Relaxed point defects in CuInTe2 (I-42d)

Each is one defect in a periodic cell, named by the atoms that it adds and removes. Nearby atoms may have rearranged, and its site needn't be the most stable one. Unless it was free, the lattice is the bulk crystal's, which may come from another functional.

One interstitial H atom (Cu12HIn12Te24, charge +1), relaxed in r2SCAN:
49
Lattice="3.1173 -9.352 -6.2397 3.1173 9.352 -6.2397 9.352 -3.1173 6.2397" pbc="T T T"
Cu 6.247 -3.148 -9.352
Cu 6.193 3.212 -9.264
In 9.446 -0.108 -9.246
Te 4.647 -4.446 -7.797
Te 7.764 -1.793 -7.772
Te 4.664 1.773 -7.79
In 6.349 -6.131 -6.342
Cu 9.358 -3.116 -6.222
In 6.231 0.021 -6.229
In 12.469 0.009 -6.196
Cu 9.362 3.108 -6.222
In 6.2 6.225 -6.217
H 3.784 -8.595 -5.605
Te 4.475 -1.552 -4.683
Te 10.693 -1.551 -4.674
Te 8.008 1.556 -4.677
Te 4.451 4.652 -4.68
Te 8.028 -4.664 -4.64
Te 14.207 -4.71 -4.645
Te 4.666 -7.568 -4.465
Cu 3.132 0.028 -3.153
Cu 9.319 6.212 -3.159
Cu 9.382 -6.231 -3.088
In 6.232 -3.095 -3.11
In 12.451 -3.096 -3.11
Cu 9.345 0.004 -3.113
In 6.249 3.118 -3.131
In 12.439 3.103 -3.133
Te 10.844 -11.076 -1.622
Te 1.591 -1.373 -1.615
Te 7.794 -1.342 -1.556
Te 4.69 1.336 -1.574
Te 10.895 1.351 -1.561
Te 7.783 4.891 -1.562
Te 7.813 -7.575 -1.539
Te 4.697 -4.854 -1.514
Te 10.91 -4.864 -1.543
Cu 12.173 5.928 -0.306
Cu 12.459 -6.203 0.015
In 9.339 -3.11 0.004
Cu 6.253 0.011 0.004
Cu 12.446 0.004 -0.011
In 9.326 3.109 -0.016
Te 4.886 -1.564 1.524
Te 11.115 -1.557 1.546
Te 11.125 -7.775 1.567
Te 7.585 -4.68 1.551
Te 7.58 1.563 1.569
In 9.368 0.005 3.092

One interstitial H atom (Cu12HIn12Te24, charge -1), loosely relaxed in r2SCAN:
49
Lattice="3.1173 -9.352 -6.2397 3.1173 9.352 -6.2397 9.352 -3.1173 6.2397" pbc="T T T"
Cu 6.279 -3.039 -9.346
Te 7.878 -1.774 -7.773
Te 4.733 1.743 -7.807
Te 4.742 -4.377 -7.731
Cu 9.454 -3.19 -6.275
Cu 3.152 3.07 -6.263
In 6.246 -6.216 -6.23
Cu 3.109 -3.094 -6.212
In 6.269 -0.026 -6.245
Cu 9.314 3.115 -6.201
In 6.187 6.211 -6.208
Te 4.495 -7.788 -4.688
Te 7.995 -4.637 -4.673
Te 14.297 -4.572 -4.667
Te 10.736 -1.562 -4.726
Te 4.467 -1.54 -4.672
Te 7.955 1.57 -4.654
Te 4.443 4.651 -4.651
Cu 9.344 -0.024 -3.181
In 6.262 -9.334 -3.111
Cu 3.145 -6.228 -3.132
Cu 9.278 -6.208 -3.079
In 6.208 -3.112 -3.116
In 12.476 -3.098 -3.123
Cu 3.075 -0.029 -3.119
In 12.454 3.111 -3.127
In 6.274 3.193 -3.035
Cu 9.385 6.235 -3.028
Te 11.041 -10.97 -1.711
Te 10.911 -4.888 -1.575
Te 7.786 -1.348 -1.579
Te 10.953 1.266 -1.635
Te 4.623 1.366 -1.604
Te 7.777 -7.578 -1.502
Te 4.66 -4.875 -1.541
Te 1.536 -1.365 -1.545
Te 7.971 4.753 -1.437
Cu 12.448 -12.367 -0.067
In 9.426 -9.389 -0.064
Cu 6.109 -0.073 -0.06
In 9.326 -3.143 -0.019
In 9.568 2.793 0.321
Te 11.133 -1.632 1.498
Te 7.312 1.539 1.531
Te 11.116 -7.792 1.561
Te 7.568 -4.675 1.567
Te 4.859 -1.622 1.588
H 10.423 1.566 1.554
In 9.553 0.34 2.803
